Relaxed structures: Al0.75Ga0.25Sb/InAs0.75P0.0625Sb0.1875 on InAs0.625Sb0.375(001)

Each layer is strained to the substrate's lattice, and an alloy is one quasirandom cell.

Bulk InAs0.75P0.0625Sb0.1875, strained in its (001) plane (12 As, 16 In, 1 P and 3 Sb atoms), relaxed in r2SCAN+rVV10:
32
Lattice="8.8417 0 0 0 8.8417 0 0 0 12.087" pbc="T T T"
In 0.077 8.805 0.614
In 0.01 4.444 0.689
In 4.317 0.097 0.755
In 4.418 4.338 0.828
As 6.676 4.385 2.244
As 2.154 0.028 2.259
Sb 6.662 0.021 2.255
As 2.171 4.396 2.251
In 2.124 6.628 3.699
In 2.181 2.219 3.792
In 6.729 6.529 3.775
In 6.65 2.296 3.871
As 0.015 2.226 5.317
As 4.401 2.23 5.317
As 0.023 6.616 5.319
Sb 4.408 6.618 5.311
In 0 0.019 6.781
In 0.014 4.404 6.804
In 4.424 0.083 6.886
In 4.41 4.343 6.915
As 2.174 0.023 8.319
As 6.672 0.023 8.323
As 2.172 4.398 8.324
As 6.671 4.399 8.327
In 2.187 2.223 9.819
In 6.655 2.21 9.843
In 2.084 6.62 9.759
In 6.767 6.633 9.784
As 0.015 2.221 11.311
As 4.405 2.234 11.298
P 0.02 6.612 11.301
Sb 4.411 6.62 11.302

A superlattice of the two layers (19 Al, 18 As, 5 Ga, 24 In, 1 P and 29 Sb atoms), relaxed in r2SCAN:
96
Lattice="8.8417 0 0 0 8.8417 0 0 0 36.3052" pbc="T T T"
Al 0.003 8.839 0.743
Al 4.418 0.132 0.786
Al 0.024 4.428 0.775
Ga 4.39 4.316 0.852
Sb 2.201 0.018 2.28
Sb 6.64 0.021 2.271
Sb 2.196 4.403 2.337
Sb 6.638 4.403 2.282
Al 2.189 2.196 3.831
Al 6.652 2.209 3.81
Al 2.221 6.645 3.796
Al 6.619 6.635 3.771
Sb 4.425 2.206 5.308
Sb 8.836 2.207 5.345
Sb 4.428 6.636 5.313
Sb 8.833 6.635 5.291
Ga 4.428 0.004 6.817
Ga 4.426 4.417 6.81
Al 8.84 4.431 6.821
Al 8.839 8.831 6.831
Sb 6.619 0.003 8.332
Sb 2.222 4.425 8.319
Sb 6.622 4.417 8.326
Sb 2.225 8.838 8.325
Al 2.217 2.213 9.831
Ga 6.622 2.211 9.829
Al 2.222 6.629 9.838
Al 6.621 6.631 9.836
Sb 4.432 2.213 11.347
Sb 8.83 2.207 11.333
Sb 8.838 6.636 11.337
Sb 4.425 6.628 11.354
Ga 4.438 4.42 12.844
Al 8.827 4.421 12.841
Al 8.838 0 12.861
Al 4.426 8.84 12.866
Sb 2.22 4.421 14.317
Sb 6.622 4.424 14.376
Sb 2.212 8.84 14.375
Sb 6.63 8.837 14.387
Al 2.227 2.238 15.851
Al 6.616 2.212 15.894
Al 2.21 6.601 15.864
Al 6.631 6.628 15.911
Sb 0.02 2.24 17.331
Sb 4.401 2.233 17.391
Sb 0.02 6.601 17.388
Sb 4.399 6.606 17.385
In 0.1 0.03 19.02
In 0.006 4.388 19.122
In 4.309 8.836 19.061
In 4.417 4.424 19.15
As 2.188 0.021 20.632
Sb 6.642 0.015 20.599
As 2.197 4.401 20.629
As 6.646 4.392 20.622
In 6.737 6.54 22.146
In 2.118 6.627 22.083
In 2.22 2.217 22.163
In 6.615 2.286 22.229
As 0.012 2.223 23.646
As 4.404 2.227 23.716
As 0.021 6.618 23.696
Sb 4.412 6.622 23.68
In 0 0.03 25.143
In 0.011 4.39 25.162
In 4.424 0.076 25.268
In 4.41 4.352 25.29
As 2.169 0.022 26.689
As 6.675 0.023 26.693
As 2.167 4.397 26.69
As 6.674 4.398 26.696
In 2.081 6.619 28.128
In 2.186 2.222 28.187
In 6.653 2.209 28.211
In 6.768 6.632 28.151
As 0.013 2.219 29.676
As 4.404 2.232 29.668
P 0.018 6.613 29.668
Sb 4.41 6.622 29.674
In 0.01 4.443 31.135
In 0.073 8.805 31.069
In 4.316 0.1 31.216
In 4.417 4.335 31.284
As 2.147 0.027 32.713
Sb 6.664 0.02 32.718
As 2.164 4.396 32.699
As 6.682 4.383 32.693
In 2.128 6.623 34.149
In 2.158 2.223 34.238
In 6.726 6.521 34.229
In 6.676 2.302 34.325
As 4.398 2.244 35.742
As 0.021 2.23 35.834
As 0.026 6.614 35.788
Sb 4.406 6.609 35.775
